Relaxed structures from a DFT study of a neutral Ga atom on Si's site in clean Si(001)-2×1, with its top layer of Ge

They can include metastable forms and reference structures, such as a clean host or a free molecule. Learned potentials proposed many of the starting structures, and made any amorphous part.

A slab (GaGe16H32Si207, net moment 0.2 μB), relaxed in r2SCAN+rVV10 with the first 64 atoms held:
256
Lattice="15.3748 0 0 0 15.3748 0 0 0 32.5" pbc="T T F"
H 1.133 1.922 6
H 2.711 1.922 6
H 4.977 1.922 6
H 6.554 1.922 6
H 8.82 1.922 6
H 10.398 1.922 6
H 12.664 1.922 6
H 14.242 1.922 6
H 1.133 5.766 6
H 2.711 5.766 6
H 4.977 5.766 6
H 6.554 5.766 6
H 8.82 5.766 6
H 10.398 5.766 6
H 12.664 5.766 6
H 14.242 5.766 6
H 1.133 9.609 6
H 2.711 9.609 6
H 4.977 9.609 6
H 6.554 9.609 6
H 8.82 9.609 6
H 10.398 9.609 6
H 12.664 9.609 6
H 14.242 9.609 6
H 1.133 13.453 6
H 2.711 13.453 6
H 4.977 13.453 6
H 6.554 13.453 6
H 8.82 13.453 6
H 10.398 13.453 6
H 12.664 13.453 6
H 14.242 13.453 6
Si 0 1.922 6.968
Si 3.844 1.922 6.968
Si 7.687 1.922 6.968
Si 11.531 1.922 6.968
Si 0 5.766 6.968
Si 3.844 5.766 6.968
Si 7.687 5.766 6.968
Si 11.531 5.766 6.968
Si 0 9.609 6.968
Si 3.844 9.609 6.968
Si 7.687 9.609 6.968
Si 11.531 9.609 6.968
Si 0 13.453 6.968
Si 3.844 13.453 6.968
Si 7.687 13.453 6.968
Si 11.531 13.453 6.968
Si 0 0 8.327
Si 3.844 0 8.327
Si 7.687 0 8.327
Si 11.531 0 8.327
Si 0 3.844 8.327
Si 3.844 3.844 8.327
Si 7.687 3.844 8.327
Si 11.531 3.844 8.327
Si 0 7.687 8.327
Si 3.844 7.687 8.327
Si 7.687 7.687 8.327
Si 11.531 7.687 8.327
Si 0 11.531 8.327
Si 3.844 11.531 8.327
Si 7.687 11.531 8.327
Si 11.531 11.531 8.327
Si 5.766 0 9.688
Si 9.608 0 9.683
Si 1.922 3.844 9.682
Si 5.766 3.844 9.688
Si 9.609 3.844 9.683
Si 13.454 3.843 9.687
Si 1.922 7.687 9.682
Si 5.766 7.686 9.688
Si 9.609 7.686 9.683
Si 13.453 7.687 9.687
Si 1.921 11.532 9.68
Si 5.766 11.53 9.688
Si 9.609 11.53 9.683
Si 13.454 11.533 9.685
Si 1.921 15.373 9.681
Si 13.454 15.373 9.686
Si 1.919 1.92 11.035
Si 5.766 1.922 11.05
Si 9.608 1.922 11.039
Si 13.455 1.919 11.044
Si 1.922 5.765 11.04
Si 9.608 5.765 11.041
Si 13.452 5.765 11.048
Si 1.919 9.612 11.034
Si 5.766 9.609 11.05
Si 9.607 9.609 11.039
Si 13.455 9.612 11.044
Si 1.921 13.453 11.039
Si 5.765 13.453 11.049
Si 9.607 13.453 11.039
Si 13.451 13.453 11.049
Si 5.766 5.765 11.05
Si 0.005 1.92 12.401
Si 3.834 1.918 12.397
Si 7.693 1.926 12.408
Si 11.529 1.918 12.396
Si 0.006 5.763 12.403
Si 3.839 5.765 12.406
Si 7.693 5.764 12.408
Si 11.526 5.765 12.404
Si 0.006 9.608 12.401
Si 3.834 9.612 12.397
Si 7.693 9.603 12.407
Si 11.529 9.612 12.395
Si 0.004 13.451 12.402
Si 3.838 13.453 12.403
Si 7.691 13.452 12.405
Si 11.523 13.452 12.403
Si 3.836 0.001 13.761
Si 7.698 0.001 13.762
Si 11.522 0.001 13.761
Si 0.005 3.841 13.761
Si 3.827 3.837 13.756
Si 7.693 3.846 13.772
Si 11.519 3.835 13.754
Si 0.012 7.687 13.761
Si 3.833 7.695 13.755
Si 7.7 7.683 13.771
Si 11.527 7.696 13.753
Si 0.003 11.529 13.761
Si 3.828 11.531 13.76
Si 7.69 11.528 13.762
Si 11.514 11.53 13.76
Si 0.011 15.373 13.761
Si 1.924 -0.001 15.139
Si 5.768 0.002 15.103
Si 9.611 0.002 15.142
Si 13.455 -0.001 15.099
Si 1.917 3.842 15.14
Si 5.751 3.848 15.102
Si 13.446 3.842 15.099
Si 9.617 3.85 15.138
Si 1.926 7.684 15.139
Si 5.759 7.678 15.1
Si 9.627 7.678 15.136
Si 13.456 7.684 15.099
Si 1.915 11.529 15.139
Si 5.758 11.526 15.103
Si 9.602 11.525 15.142
Si 13.445 11.528 15.1
Si 5.737 5.765 16.443
Si 5.762 13.452 16.448
Si 13.448 13.451 16.449
Si 1.92 1.921 16.506
Si 5.766 1.926 16.454
Si 9.6 1.927 16.506
Si 13.449 1.92 16.45
Si 1.911 5.763 16.51
Si 9.627 5.766 16.498
Si 13.459 5.764 16.453
Si 1.918 9.607 16.505
Si 5.764 9.603 16.451
Si 9.6 9.601 16.505
Si 13.447 9.605 16.45
Si 1.918 13.451 16.505
Si 9.604 13.451 16.504
Si 3.87 1.922 17.837
Si 11.553 1.92 17.834
Si 15.343 1.919 17.835
Si 3.861 5.76 17.824
Ga 7.662 5.756 17.841
Si 11.565 5.76 17.82
Si 15.344 5.764 17.835
Si 3.869 9.604 17.835
Si 7.654 9.611 17.848
Si 11.551 9.603 17.834
Si 15.342 9.605 17.835
Si 3.869 13.448 17.836
Si 7.654 13.45 17.837
Si 11.555 13.448 17.834
Si 15.342 13.451 17.835
Si 7.656 1.908 17.851
Si 3.911 3.844 19.196
Si 7.651 3.813 19.21
Si 11.587 3.843 19.192
Si 15.345 3.842 19.193
Si 3.864 7.68 19.191
Si 7.6 7.71 19.207
Si 11.54 7.679 19.19
Si 15.3 7.685 19.196
Si 3.905 11.527 19.194
Si 7.655 11.536 19.189
Si 11.592 11.525 19.191
Si 15.343 11.528 19.191
Si 3.864 15.372 19.192
Si 7.613 15.362 19.195
Si 11.549 15.371 19.19
Si 15.302 15.373 19.195
Si 1.945 3.84 20.455
Si 9.624 3.819 20.46
Si 1.892 7.686 20.455
Si 9.566 7.689 20.456
Si 1.94 11.528 20.456
Si 9.627 11.522 20.453
Si 1.893 15.372 20.458
Si 9.578 15.367 20.457
Si 13.472 3.839 20.637
Si 5.731 7.695 20.647
Si 13.413 7.684 20.637
Si 5.787 11.525 20.644
Si 13.474 11.526 20.639
Si 5.73 15.368 20.645
Si 13.418 15.371 20.639
Si 5.791 3.82 20.65
Si 1.918 1.92 21.799
Si 9.615 1.905 21.812
Si 1.915 5.763 21.796
Si 9.597 5.755 21.787
Si 1.916 9.608 21.798
Si 9.612 9.608 21.805
Si 9.603 13.443 21.794
Si 1.913 13.45 21.798
Si 5.748 1.91 22.049
Si 13.447 1.918 22.032
Si 5.759 5.76 22.024
Si 13.442 5.761 22.027
Si 5.748 9.61 22.046
Si 13.444 9.604 22.032
Si 5.754 13.447 22.036
Si 13.443 13.447 22.027
Si 0.071 1.786 23.297
Si 7.758 1.782 23.3
Si 3.753 2.034 23.313
Si 11.461 2.048 23.316
Si 3.762 5.628 23.296
Si 11.442 5.634 23.29
Si 0.068 5.888 23.292
Si 7.756 5.887 23.294
Si 0.069 9.474 23.297
Si 7.757 9.473 23.299
Si 3.751 9.736 23.309
Si 11.452 9.74 23.307
Si 3.754 13.315 23.304
Si 11.445 13.323 23.293
Si 0.065 13.573 23.293
Si 7.759 13.576 23.294
Ge 10.596 0.001 24.116
Ge 0.929 3.838 24.108
Ge 8.618 3.837 24.107
Ge 2.894 7.677 24.108
Ge 10.586 7.685 24.106
Ge 0.924 11.524 24.113
Ge 8.622 11.524 24.11
Ge 2.88 15.362 24.12
Ge 3.306 3.84 24.912
Ge 10.998 3.849 24.908
Ge 0.515 7.678 24.904
Ge 8.21 7.68 24.906
Ge 3.298 11.528 24.919
Ge 11.004 11.536 24.913
Ge 0.501 15.364 24.907
Ge 8.211 15.365 24.912

A slab (GaGe16H32Si207), relaxed in r2SCAN+rVV10 with the first 64 atoms held:
256
Lattice="15.3748 0 0 0 15.3748 0 0 0 32.5" pbc="T T F"
H 1.133 1.922 6
H 2.711 1.922 6
H 4.977 1.922 6
H 6.554 1.922 6
H 8.82 1.922 6
H 10.398 1.922 6
H 12.664 1.922 6
H 14.242 1.922 6
H 1.133 5.766 6
H 2.711 5.766 6
H 4.977 5.766 6
H 6.554 5.766 6
H 8.82 5.766 6
H 10.398 5.766 6
H 12.664 5.766 6
H 14.242 5.766 6
H 1.133 9.609 6
H 2.711 9.609 6
H 4.977 9.609 6
H 6.554 9.609 6
H 8.82 9.609 6
H 10.398 9.609 6
H 12.664 9.609 6
H 14.242 9.609 6
H 1.133 13.453 6
H 2.711 13.453 6
H 4.977 13.453 6
H 6.554 13.453 6
H 8.82 13.453 6
H 10.398 13.453 6
H 12.664 13.453 6
H 14.242 13.453 6
Si 0 1.922 6.968
Si 3.844 1.922 6.968
Si 7.687 1.922 6.968
Si 11.531 1.922 6.968
Si 0 5.766 6.968
Si 3.844 5.766 6.968
Si 7.687 5.766 6.968
Si 11.531 5.766 6.968
Si 0 9.609 6.968
Si 3.844 9.609 6.968
Si 7.687 9.609 6.968
Si 11.531 9.609 6.968
Si 0 13.453 6.968
Si 3.844 13.453 6.968
Si 7.687 13.453 6.968
Si 11.531 13.453 6.968
Si 0 0 8.327
Si 3.844 0 8.327
Si 7.687 0 8.327
Si 11.531 0 8.327
Si 0 3.844 8.327
Si 3.844 3.844 8.327
Si 7.687 3.844 8.327
Si 11.531 3.844 8.327
Si 0 7.687 8.327
Si 3.844 7.687 8.327
Si 7.687 7.687 8.327
Si 11.531 7.687 8.327
Si 0 11.531 8.327
Si 3.844 11.531 8.327
Si 7.687 11.531 8.327
Si 11.531 11.531 8.327
Si 1.922 0.001 9.683
Si 5.765 0.002 9.688
Si 13.453 -0.001 9.688
Si 1.923 3.846 9.683
Si 5.762 3.844 9.684
Si 9.615 3.841 9.677
Si 13.453 3.845 9.688
Si 1.922 7.688 9.683
Si 5.766 7.689 9.693
Si 9.608 7.686 9.688
Si 13.452 7.687 9.689
Si 1.922 11.53 9.683
Si 5.76 11.534 9.682
Si 9.613 11.531 9.678
Si 13.452 11.528 9.689
Si 9.61 15.373 9.683
Si 1.923 1.923 11.039
Si 5.768 1.924 11.049
Si 9.608 1.921 11.039
Si 13.453 1.922 11.048
Si 1.926 5.767 11.043
Si 5.775 5.758 11.048
Si 9.602 5.754 11.036
Si 1.924 9.609 11.042
Si 5.773 9.622 11.045
Si 9.6 9.617 11.038
Si 1.922 13.453 11.039
Si 5.767 13.454 11.049
Si 9.608 13.451 11.04
Si 13.452 13.451 11.049
Si 13.45 5.766 11.052
Si 13.448 9.608 11.053
Si 0.007 1.922 12.402
Si 3.84 1.925 12.403
Si 7.694 1.914 12.407
Si 11.525 1.922 12.403
Si 7.695 5.747 12.394
Si 0.006 5.767 12.403
Si 3.846 5.773 12.405
Si 11.519 5.771 12.404
Si 0.005 9.607 12.403
Si 3.843 9.606 12.403
Si 7.689 9.626 12.394
Si 11.517 9.602 12.405
Si 0.006 13.452 12.402
Si 3.839 13.453 12.403
Si 7.693 13.459 12.407
Si 11.525 13.451 12.403
Si 7.695 3.839 13.748
Si 7.693 11.534 13.748
Si 0.014 0 13.76
Si 3.84 0.002 13.76
Si 7.702 -0.001 13.762
Si 11.526 -0.001 13.76
Si 0.007 3.845 13.762
Si 3.835 3.849 13.761
Si 11.517 3.846 13.76
Si 0.014 7.687 13.765
Si 3.832 7.69 13.777
Ga 7.707 7.687 13.768
Si 11.532 7.686 13.778
Si 0.006 11.529 13.762
Si 3.833 11.529 13.76
Si 11.516 11.527 13.761
Si 1.928 0 15.139
Si 5.771 0.001 15.101
Si 9.615 -0.002 15.141
Si 13.458 0 15.1
Si 1.921 3.845 15.138
Si 9.603 3.849 15.138
Si 13.449 3.844 15.099
Si 5.767 3.851 15.098
Si 1.919 7.688 15.137
Si 5.75 7.691 15.11
Si 13.465 7.687 15.098
Si 1.919 11.531 15.138
Si 5.765 11.526 15.099
Si 9.6 11.523 15.137
Si 13.447 11.529 15.1
Si 9.637 7.683 15.156
Si 5.767 1.927 16.447
Si 13.454 1.922 16.45
Si 5.766 13.45 16.446
Si 13.454 13.452 16.449
Si 1.924 1.923 16.505
Si 9.612 1.925 16.502
Si 1.924 5.767 16.507
Si 5.756 5.775 16.451
Si 9.627 5.769 16.511
Si 13.454 5.766 16.451
Si 1.924 9.609 16.507
Si 5.754 9.604 16.454
Si 9.624 9.601 16.509
Si 13.453 9.608 16.453
Si 9.611 13.447 16.502
Si 1.923 13.453 16.504
Si 3.874 1.924 17.836
Si 7.661 1.923 17.833
Si 11.561 1.922 17.837
Si 15.348 1.921 17.836
Si 3.872 5.757 17.842
Si 7.661 5.769 17.825
Si 11.567 5.753 17.846
Si 15.348 5.765 17.835
Si 3.869 9.619 17.844
Si 7.661 9.605 17.825
Si 11.564 9.618 17.845
Si 15.348 9.61 17.836
Si 3.874 13.452 17.835
Si 7.66 13.452 17.833
Si 11.561 13.45 17.836
Si 15.347 13.454 17.835
Si 3.87 0 19.191
Si 7.622 -0.001 19.191
Si 11.558 -0.001 19.192
Si 15.309 0 19.195
Si 3.909 3.84 19.202
Si 7.665 3.849 19.186
Si 11.607 3.837 19.204
Si 15.352 3.843 19.195
Si 3.871 7.687 19.191
Si 7.623 7.687 19.189
Si 11.558 7.686 19.191
Si 15.309 7.687 19.194
Si 3.908 11.537 19.202
Si 7.665 11.526 19.186
Si 11.606 11.535 19.203
Si 15.352 11.533 19.195
Si 1.899 0.001 20.457
Si 9.586 -0.001 20.456
Si 1.946 3.842 20.463
Si 9.635 3.845 20.455
Si 1.9 7.688 20.457
Si 9.585 7.686 20.455
Si 1.945 11.537 20.464
Si 9.635 11.53 20.455
Si 5.74 -0.001 20.64
Si 13.427 -0.001 20.643
Si 5.798 3.844 20.639
Si 13.487 3.839 20.65
Si 5.741 7.687 20.639
Si 13.426 7.687 20.641
Si 5.797 11.531 20.639
Si 13.486 11.534 20.649
Si 1.921 1.92 21.802
Si 9.611 1.923 21.794
Si 1.924 5.767 21.8
Si 9.612 5.765 21.798
Si 1.924 9.61 21.798
Si 9.612 9.608 21.795
Si 1.922 13.458 21.804
Si 9.611 13.452 21.797
Si 5.769 1.922 22.031
Si 13.457 1.917 22.039
Si 5.769 5.766 22.031
Si 13.456 5.765 22.034
Si 5.769 9.609 22.031
Si 13.456 9.608 22.035
Si 5.769 13.452 22.031
Si 13.457 13.455 22.038
Si 0.081 1.79 23.307
Si 7.768 1.795 23.297
Si 3.77 2.047 23.297
Si 11.454 2.048 23.298
Si 3.771 5.634 23.299
Si 11.456 5.634 23.3
Si 0.079 5.895 23.301
Si 7.766 5.897 23.3
Si 0.08 9.479 23.301
Si 7.768 9.481 23.297
Si 3.769 9.735 23.297
Si 11.455 9.735 23.298
Si 3.772 13.321 23.3
Si 11.455 13.322 23.3
Si 0.08 13.585 23.307
Si 7.767 13.582 23.299
Ge 0.941 3.844 24.112
Ge 8.628 3.846 24.111
Ge 2.91 7.684 24.11
Ge 10.594 7.685 24.11
Ge 0.942 11.53 24.112
Ge 8.628 11.531 24.11
Ge 2.912 15.371 24.113
Ge 10.592 15.372 24.109
Ge 0.534 0 24.919
Ge 8.214 0.002 24.907
Ge 3.321 3.841 24.908
Ge 11.008 3.841 24.91
Ge 0.531 7.687 24.911
Ge 8.215 7.689 24.909
Ge 3.322 11.527 24.908
Ge 11.008 11.528 24.909

A slab (GaGe16H32Si207, net moment 1 μB), relaxed in r2SCAN+rVV10 with the first 64 atoms held:
256
Lattice="15.3748 0 0 0 15.3748 0 0 0 32.5" pbc="T T F"
H 1.133 1.922 6
H 2.711 1.922 6
H 4.977 1.922 6
H 6.554 1.922 6
H 8.82 1.922 6
H 10.398 1.922 6
H 12.664 1.922 6
H 14.242 1.922 6
H 1.133 5.766 6
H 2.711 5.766 6
H 4.977 5.766 6
H 6.554 5.766 6
H 8.82 5.766 6
H 10.398 5.766 6
H 12.664 5.766 6
H 14.242 5.766 6
H 1.133 9.609 6
H 2.711 9.609 6
H 4.977 9.609 6
H 6.554 9.609 6
H 8.82 9.609 6
H 10.398 9.609 6
H 12.664 9.609 6
H 14.242 9.609 6
H 1.133 13.453 6
H 2.711 13.453 6
H 4.977 13.453 6
H 6.554 13.453 6
H 8.82 13.453 6
H 10.398 13.453 6
H 12.664 13.453 6
H 14.242 13.453 6
Si 0 1.922 6.968
Si 3.844 1.922 6.968
Si 7.687 1.922 6.968
Si 11.531 1.922 6.968
Si 0 5.766 6.968
Si 3.844 5.766 6.968
Si 7.687 5.766 6.968
Si 11.531 5.766 6.968
Si 0 9.609 6.968
Si 3.844 9.609 6.968
Si 7.687 9.609 6.968
Si 11.531 9.609 6.968
Si 0 13.453 6.968
Si 3.844 13.453 6.968
Si 7.687 13.453 6.968
Si 11.531 13.453 6.968
Si 0 0 8.327
Si 3.844 0 8.327
Si 7.687 0 8.327
Si 11.531 0 8.327
Si 0 3.844 8.327
Si 3.844 3.844 8.327
Si 7.687 3.844 8.327
Si 11.531 3.844 8.327
Si 0 7.687 8.327
Si 3.844 7.687 8.327
Si 7.687 7.687 8.327
Si 11.531 7.687 8.327
Si 0 11.531 8.327
Si 3.844 11.531 8.327
Si 7.687 11.531 8.327
Si 11.531 11.531 8.327
Si 1.922 0 9.682
Si 5.766 0 9.687
Si 9.609 0 9.682
Si 13.453 0.001 9.686
Si 1.922 3.844 9.682
Si 5.766 3.844 9.687
Si 9.609 3.844 9.682
Si 13.453 3.844 9.687
Si 1.922 7.687 9.682
Si 5.766 7.687 9.686
Si 9.609 7.687 9.681
Si 13.453 7.687 9.687
Si 1.922 11.531 9.682
Si 5.766 11.531 9.687
Si 9.609 11.531 9.682
Si 13.453 11.53 9.686
Si 1.922 1.922 11.038
Si 5.766 1.922 11.047
Si 9.609 1.922 11.038
Si 13.453 1.923 11.048
Si 1.922 5.766 11.039
Si 5.766 5.766 11.048
Si 9.609 5.766 11.038
Si 13.453 5.766 11.048
Si 1.923 9.609 11.038
Si 5.766 9.608 11.046
Si 9.609 9.609 11.037
Si 13.453 9.608 11.047
Si 1.922 13.453 11.039
Si 5.766 13.453 11.046
Si 9.609 13.453 11.038
Si 13.452 13.453 11.044
Si 0.006 1.922 12.402
Si 3.839 1.923 12.402
Si 7.693 1.923 12.401
Si 11.525 1.924 12.402
Si 0.005 5.766 12.402
Si 3.839 5.766 12.403
Si 7.693 5.766 12.402
Si 11.525 5.766 12.402
Si 0.006 9.607 12.401
Si 3.84 9.608 12.401
Si 7.693 9.607 12.401
Si 11.525 9.608 12.401
Si 0.002 13.452 12.399
Si 3.84 13.453 12.402
Si 7.692 13.453 12.401
Si 11.527 13.453 12.399
Si 0.003 -0.001 13.758
Si 3.833 0.001 13.76
Si 7.692 0 13.759
Si 11.519 0 13.758
Si 0.013 3.844 13.761
Si 3.84 3.845 13.762
Si 7.699 3.844 13.761
Si 11.524 3.845 13.762
Si 0.006 7.687 13.763
Si 3.833 7.688 13.763
Si 7.692 7.687 13.762
Si 11.517 7.688 13.762
Si 0.009 11.53 13.757
Si 3.842 11.53 13.759
Si 7.699 11.529 13.759
Si 11.526 11.532 13.758
Si 5.763 0.002 15.102
Si 9.605 0 15.135
Si 13.447 0.003 15.1
Si 1.927 3.845 15.139
Si 5.771 3.845 15.105
Si 9.611 3.846 15.14
Si 13.457 3.845 15.101
Si 1.92 7.686 15.14
Si 5.763 7.687 15.105
Si 9.604 7.687 15.141
Si 13.448 7.688 15.102
Si 1.925 11.531 15.129
Si 5.773 11.528 15.104
Si 9.614 11.533 15.133
Si 13.455 11.526 15.101
Si 1.916 15.373 15.133
Si 13.452 13.452 16.445
Si 1.919 1.919 16.497
Si 5.765 1.923 16.456
Si 9.609 1.92 16.501
Si 13.452 1.925 16.455
Si 1.929 5.765 16.51
Si 5.766 5.766 16.459
Si 9.603 5.766 16.511
Si 13.454 5.767 16.453
Si 1.922 9.615 16.497
Si 5.767 9.607 16.46
Si 9.61 9.614 16.501
Si 13.453 9.606 16.459
Si 1.926 13.449 16.497
Si 5.767 13.453 16.451
Si 9.604 13.453 16.502
Si 3.862 1.92 17.833
Si 7.665 1.928 17.838
Si 11.554 1.926 17.838
Si 15.349 1.927 17.836
Si 3.875 5.766 17.849
Si 11.557 5.767 17.836
Si 15.351 5.766 17.836
Si 3.863 9.608 17.835
Si 7.67 9.613 17.84
Si 11.553 9.607 17.841
Si 15.354 9.608 17.838
Si 3.873 13.449 17.835
Si 15.35 13.446 17.822
Si 7.658 13.454 17.843
Si 11.554 13.453 17.828
Si 7.657 5.768 17.852
Si 7.653 0.007 19.198
Si 11.594 -0.001 19.188
Si 3.873 3.833 19.197
Si 7.609 3.839 19.207
Si 11.549 3.85 19.201
Si 15.318 3.849 19.199
Si 3.914 7.697 19.201
Si 7.653 7.696 19.206
Si 11.593 7.681 19.203
Si 15.371 7.686 19.197
Si 3.873 11.529 19.196
Si 7.616 11.533 19.205
Si 11.555 11.536 19.193
Si 15.318 11.533 19.192
Si 3.903 15.371 19.19
Si 15.357 15.365 19.174
Si 9.63 -0.001 20.457
Si 1.904 3.851 20.472
Si 9.576 3.865 20.476
Si 1.959 7.667 20.484
Si 9.629 7.683 20.476
Si 1.904 11.525 20.463
Si 9.585 11.536 20.463
Si 1.94 15.365 20.455
Si 5.733 3.841 20.645
Si 13.427 3.846 20.637
Si 5.787 7.713 20.642
Si 13.491 7.695 20.627
Si 13.431 11.535 20.631
Si 5.779 15.366 20.647
Si 13.488 15.358 20.615
Si 5.736 11.534 20.661
Si 1.914 1.914 21.784
Si 9.624 1.934 21.796
Si 1.928 9.604 21.802
Si 9.617 9.614 21.802
Si 1.923 13.448 21.802
Si 9.61 13.459 21.809
Si 1.908 5.751 21.856
Si 9.613 5.763 21.862
Si 5.713 1.921 22.01
Si 13.48 1.899 21.995
Si 13.475 5.779 22.02
Si 5.76 9.612 22.041
Si 13.469 9.617 22.016
Si 5.752 13.456 22.039
Si 13.466 13.452 22.026
Ga 5.694 5.777 22.06
Si 3.725 1.839 23.304
Si 11.498 1.752 23.263
Si 7.729 1.945 23.254
Si 0.075 2.028 23.286
Si 0.051 5.616 23.325
Si 7.716 5.767 23.332
Si 11.511 5.961 23.302
Si 3.757 9.493 23.321
Si 11.478 9.503 23.287
Si 0.081 9.724 23.288
Si 7.774 9.726 23.302
Si 0.08 13.307 23.306
Si 7.752 13.302 23.306
Si 3.76 13.606 23.316
Si 11.468 13.585 23.295
Si 3.724 5.932 23.4
Ge 10.84 3.849 24.086
Ge 0.903 7.674 24.14
Ge 10.603 11.541 24.113
Ge 2.898 11.551 24.114
Ge 8.653 15.32 24.13
Ge 0.937 15.36 24.112
Ge 2.839 3.885 24.153
Ge 8.708 7.731 24.18
Ge 8.43 3.842 24.532
Ge 3.31 0.032 24.918
Ge 11.039 -0.001 24.919
Ge 0.451 3.804 24.924
Ge 11.098 7.737 24.939
Ge 0.519 11.512 24.913
Ge 8.225 11.518 24.911
Ge 3.246 7.735 24.968
